Relaxed structures: R-3 BaSnF6(11-20) on P-3m1 CaCd2P2(0001)

3 cells of BaSnF6(11-20) on 6 of CaCd2P2(0001), with [0001] along [1-100]; the film is strained by +1.2% and +1.2% in the plane and −0.5% along its normal. The learned potential PET-MAD placed the film on the substrate, for up to three pairs of terminations. DFT then relaxed up to 6 Å on each side of the interface, with the rest of the substrate held and the rest of the film rigid, and the same atoms of each slab alone.

The interface (15 Ba, 24 Ca, 48 Cd, 90 F, 48 P and 15 Sn atoms), relaxed in r2SCAN+rVV10:
240
Lattice="0 7.4086 0 -12.8321 0 0 0 0 60.48" pbc="T T F"
Cd -10.696 1.237 7.533
Cd -6.419 1.237 7.533
Cd -2.141 1.237 7.533
Cd -8.557 4.941 7.533
Cd -4.28 4.941 7.533
Cd -0.003 4.941 7.533
P -8.559 2.471 8.071
P -4.281 2.471 8.071
P -0.004 2.471 8.071
P -10.697 6.176 8.071
P -6.42 6.176 8.071
P -2.143 6.176 8.071
Ca -8.554 0.002 9.855
Ca -4.277 0.002 9.855
Ca 0 0.002 9.855
Ca -10.693 3.706 9.855
Ca -6.416 3.706 9.855
Ca -2.138 3.706 9.855
P -10.693 1.235 11.514
P -6.416 1.235 11.514
P -2.139 1.235 11.514
P -8.555 4.939 11.514
P -4.277 4.939 11.514
P 0 4.939 11.514
Cd -8.555 2.47 12.35
Cd -4.277 2.47 12.35
Cd 0 2.47 12.35
Cd -10.693 6.174 12.35
Cd -6.416 6.174 12.35
Cd -2.139 6.174 12.35
Cd -10.693 1.235 14.282
Cd -6.416 1.235 14.282
Cd -2.139 1.235 14.282
Cd -8.555 4.939 14.282
Cd -4.277 4.939 14.282
Cd 0 4.939 14.282
P -8.555 2.47 15.141
P -4.277 2.47 15.141
P 0 2.47 15.141
P -10.693 6.174 15.141
P -6.416 6.174 15.141
P -2.139 6.174 15.141
Ca -8.555 0 16.821
Ca -4.277 0 16.821
Ca 0 0 16.821
Ca -10.693 3.704 16.821
Ca -6.416 3.704 16.821
Ca -2.139 3.704 16.821
P -10.693 1.235 18.502
P -6.416 1.235 18.502
P -2.139 1.235 18.502
P -8.555 4.939 18.502
P -4.277 4.939 18.502
P 0 4.939 18.502
Cd -8.555 2.47 19.361
Cd -4.277 2.47 19.361
Cd 0 2.47 19.361
Cd -10.693 6.174 19.361
Cd -6.416 6.174 19.361
Cd -2.139 6.174 19.361
Cd -10.693 1.235 21.292
Cd -6.416 1.235 21.292
Cd -2.139 1.235 21.292
Cd -8.555 4.939 21.292
Cd -4.277 4.939 21.292
Cd 0 4.939 21.292
P -8.555 2.47 22.152
P -4.277 2.47 22.152
P 0 2.47 22.152
P -10.693 6.174 22.152
P -6.416 6.174 22.152
P -2.139 6.174 22.152
Ca -8.555 0 23.832
Ca -4.277 0 23.832
Ca 0 0 23.832
Ca -10.693 3.704 23.832
Ca -6.416 3.704 23.832
Ca -2.139 3.704 23.832
P -10.693 1.235 25.512
P -6.416 1.235 25.512
P -2.139 1.235 25.512
P -8.555 4.939 25.512
P -4.277 4.939 25.512
P 0 4.939 25.512
Cd -8.555 2.47 26.372
Cd -4.277 2.47 26.372
Cd 0 2.47 26.372
Cd -10.693 6.174 26.372
Cd -6.416 6.174 26.372
Cd -2.139 6.174 26.372
Cd -10.693 1.235 28.303
Cd -6.416 1.235 28.303
Cd -2.139 1.235 28.303
Cd -8.555 4.939 28.303
Cd -4.277 4.939 28.303
Cd 0 4.939 28.303
P -4.281 2.466 29.149
P -2.137 6.171 29.144
P -12.831 2.469 29.151
P -8.554 2.467 29.159
P -10.696 6.176 29.159
P -6.418 6.171 29.151
Ca -12.831 0.001 30.825
Ca -8.557 0.001 30.832
Ca -10.711 3.714 30.836
Ca -6.402 3.696 30.814
Ca -2.14 3.704 30.816
Ca -4.288 7.402 30.816
P -2.152 1.22 32.448
P -8.583 4.955 32.481
P -10.688 1.297 32.637
P -4.255 4.925 32.56
P -6.409 1.191 32.706
P -0.023 4.941 32.689
Cd -8.516 2.516 33.134
Cd -2.156 6.21 33.149
Cd -0.047 2.449 33.178
Cd -4.242 2.454 33.197
Cd -6.435 6.086 33.157
Cd -10.71 6.209 33.192
F -1.333 2.412 35.447
F -10.085 6.956 35.435
F -5.984 4.948 35.514
F -4.398 2.33 35.662
F -0.22 7.02 35.7
F -8.713 4.29 35.889
F -2.769 7.297 36.342
F -6.937 2.215 36.444
F -11.263 4.542 36.479
Sn -1.151 0.957 36.773
Sn -5.481 3.53 36.79
Ba -9.681 1.98 36.92
Ba -1.097 4.682 36.885
Sn -9.679 5.682 36.871
Ba -5.4 7.238 36.917
F -3.899 4.704 37.117
F -12.333 1.967 37.223
F -8.132 6.919 37.156
F -2.164 2.197 37.941
F -6.504 4.651 38.05
F -10.734 6.951 37.988
F -4.977 2.279 38.265
F -0.817 7.113 38.289
F -9.317 4.54 38.438
F -7.953 2.113 38.998
F -12.256 4.617 39.023
F -3.683 7.114 39.019
F -10.716 2.16 39.448
F -2.175 4.667 39.414
F -6.422 7.15 39.429
F -0.482 2.186 40.108
F -4.756 4.659 40.113
F -9.03 7.119 40.103
Sn -7.545 0.937 40.528
Ba -3.27 2.189 40.474
Sn -11.818 3.406 40.522
Ba -7.55 4.641 40.518
Sn -3.269 5.884 40.52
Ba -11.845 7.11 40.48
F -6.072 2.195 40.913
F -10.35 4.665 40.913
F -1.795 7.134 40.913
F -8.639 2.171 41.606
F -0.084 4.641 41.606
F -4.361 7.11 41.606
F -11.435 2.172 42.013
F -2.881 4.641 42.013
F -7.158 7.111 42.013
F -1.519 2.168 42.65
F -5.797 4.638 42.65
F -10.074 7.108 42.65
F -4.319 2.166 43.055
F -8.596 4.636 43.055
F -0.041 7.105 43.055
F -6.888 2.154 43.749
F -11.165 4.623 43.749
F -2.611 7.093 43.749
Sn -1.13 0.935 44.152
Ba -9.684 2.171 44.152
Sn -5.407 3.405 44.152
Ba -1.129 4.64 44.152
Sn -9.685 5.875 44.152
Ba -5.407 7.11 44.152
F -12.488 2.195 44.554
F -3.933 4.665 44.554
F -8.211 7.134 44.554
F -2.222 2.171 45.247
F -6.5 4.641 45.247
F -10.777 7.11 45.247
F -5.019 2.172 45.654
F -9.297 4.641 45.654
F -0.742 7.111 45.654
F -7.935 2.168 46.292
F -12.213 4.638 46.292
F -3.658 7.108 46.292
F -10.735 2.166 46.696
F -2.18 4.636 46.696
F -6.457 7.105 46.696
F -0.472 2.154 47.391
F -4.749 4.623 47.391
F -9.027 7.093 47.391
Sn -7.547 0.933 47.779
Sn -11.824 3.403 47.779
Sn -3.27 5.873 47.779
Ba -3.255 2.165 47.854
Ba -7.532 4.634 47.854
Ba -11.809 7.104 47.854
F -6.057 2.156 48.209
F -10.335 4.625 48.209
F -1.78 7.095 48.209
F -8.657 2.158 48.87
F -0.102 4.627 48.87
F -4.38 7.097 48.87
F -11.412 2.192 49.289
F -2.858 4.662 49.289
F -7.135 7.132 49.289
F -1.491 2.157 50.038
F -5.768 4.626 50.038
F -10.046 7.096 50.038
F -4.364 2.207 50.363
F -8.642 4.676 50.363
F -0.087 7.146 50.363
F -6.994 2.31 51.183
F -11.271 4.78 51.183
F -2.716 7.249 51.183
Ba -9.704 2.177 51.373
Ba -1.15 4.646 51.373
Ba -5.427 7.116 51.373
Sn -1.095 0.945 51.586
Sn -5.372 3.414 51.586
Sn -9.65 5.884 51.586
F -12.337 2.104 51.924
F -3.782 4.574 51.924
F -8.059 7.043 51.924
F -2.017 2.306 52.648
F -6.295 4.776 52.648
F -10.572 7.245 52.648
F -5.059 2.013 52.923
F -9.337 4.482 52.923
F -0.782 6.952 52.923

The strained slab of R-3 BaSnF6(11-20) alone (15 Ba, 90 F and 15 Sn atoms), relaxed in r2SCAN+rVV10:
120
Lattice="0 7.4086 0 -12.8321 0 0 0 0 30.72" pbc="T T F"
F -1.483 2.313 6.617
F -5.759 4.783 6.617
F -10.037 7.252 6.617
F -4.509 2.035 6.895
F -8.787 4.505 6.895
F -0.232 6.974 6.895
F -7.023 2.23 7.614
F -11.3 4.7 7.614
F -2.745 7.169 7.613
Sn -1.161 0.919 7.954
Sn -5.439 3.389 7.954
Sn -9.716 5.858 7.954
Ba -9.663 2.152 8.147
Ba -1.109 4.622 8.147
Ba -5.386 7.091 8.147
F -12.376 2.029 8.34
F -3.821 4.499 8.34
F -8.099 6.969 8.34
F -2.169 2.129 9.167
F -6.446 4.599 9.167
F -10.724 7.068 9.167
F -5.036 2.178 9.492
F -9.314 4.647 9.492
F -0.759 7.117 9.492
F -7.957 2.146 10.225
F -12.234 4.616 10.225
F -3.679 7.085 10.225
F -10.71 2.19 10.64
F -2.155 4.66 10.64
F -6.432 7.129 10.64
F -0.473 2.191 11.309
F -4.751 4.66 11.309
F -9.028 7.13 11.309
Sn -7.539 0.941 11.737
Ba -3.277 2.178 11.673
Sn -11.816 3.41 11.737
Ba -7.554 4.647 11.673
Sn -3.262 5.88 11.737
Ba -11.832 7.117 11.673
F -6.066 2.197 12.12
F -10.344 4.667 12.12
F -1.789 7.136 12.12
F -8.633 2.173 12.813
F -0.078 4.642 12.813
F -4.355 7.112 12.813
F -11.43 2.174 13.22
F -2.875 4.643 13.22
F -7.152 7.113 13.22
F -1.514 2.17 13.858
F -5.791 4.64 13.858
F -10.068 7.109 13.858
F -4.313 2.168 14.262
F -8.59 4.637 14.262
F -0.035 7.107 14.262
F -6.882 2.155 14.957
F -11.159 4.625 14.957
F -2.605 7.095 14.957
Sn -1.124 0.937 15.36
Ba -9.678 2.172 15.36
Sn -5.401 3.407 15.36
Ba -1.123 4.642 15.36
Sn -9.679 5.876 15.36
Ba -5.401 7.111 15.36
F -12.482 2.197 15.762
F -3.928 4.667 15.762
F -8.205 7.136 15.762
F -2.217 2.173 16.455
F -6.494 4.642 16.455
F -10.771 7.112 16.455
F -5.014 2.174 16.862
F -9.291 4.643 16.862
F -0.736 7.113 16.862
F -7.93 2.17 17.5
F -12.207 4.64 17.5
F -3.652 7.109 17.5
F -10.729 2.168 17.904
F -2.174 4.637 17.904
F -6.451 7.107 17.904
F -0.466 2.155 18.599
F -4.743 4.625 18.599
F -9.021 7.095 18.599
Sn -7.541 0.935 18.986
Sn -11.819 3.405 18.986
Sn -3.264 5.874 18.986
Ba -3.249 2.166 19.062
Ba -7.526 4.636 19.062
Ba -11.803 7.105 19.062
F -6.051 2.158 19.417
F -10.329 4.627 19.417
F -1.774 7.097 19.417
F -8.651 2.159 20.077
F -0.096 4.629 20.077
F -4.374 7.098 20.077
F -11.407 2.194 20.497
F -2.852 4.664 20.497
F -7.129 7.133 20.497
F -1.485 2.158 21.246
F -5.763 4.628 21.246
F -10.04 7.097 21.246
F -4.358 2.209 21.571
F -8.636 4.678 21.571
F -0.081 7.148 21.571
F -6.988 2.312 22.39
F -11.265 4.782 22.39
F -2.71 7.251 22.39
Ba -9.698 2.179 22.58
Ba -1.144 4.648 22.58
Ba -5.421 7.118 22.58
Sn -1.089 0.947 22.794
Sn -5.366 3.416 22.794
Sn -9.644 5.886 22.794
F -12.331 2.106 23.132
F -3.776 4.575 23.132
F -8.054 7.045 23.132
F -2.012 2.308 23.855
F -6.289 4.778 23.855
F -10.566 7.247 23.855
F -5.054 2.015 24.131
F -9.331 4.484 24.131
F -0.776 6.954 24.131
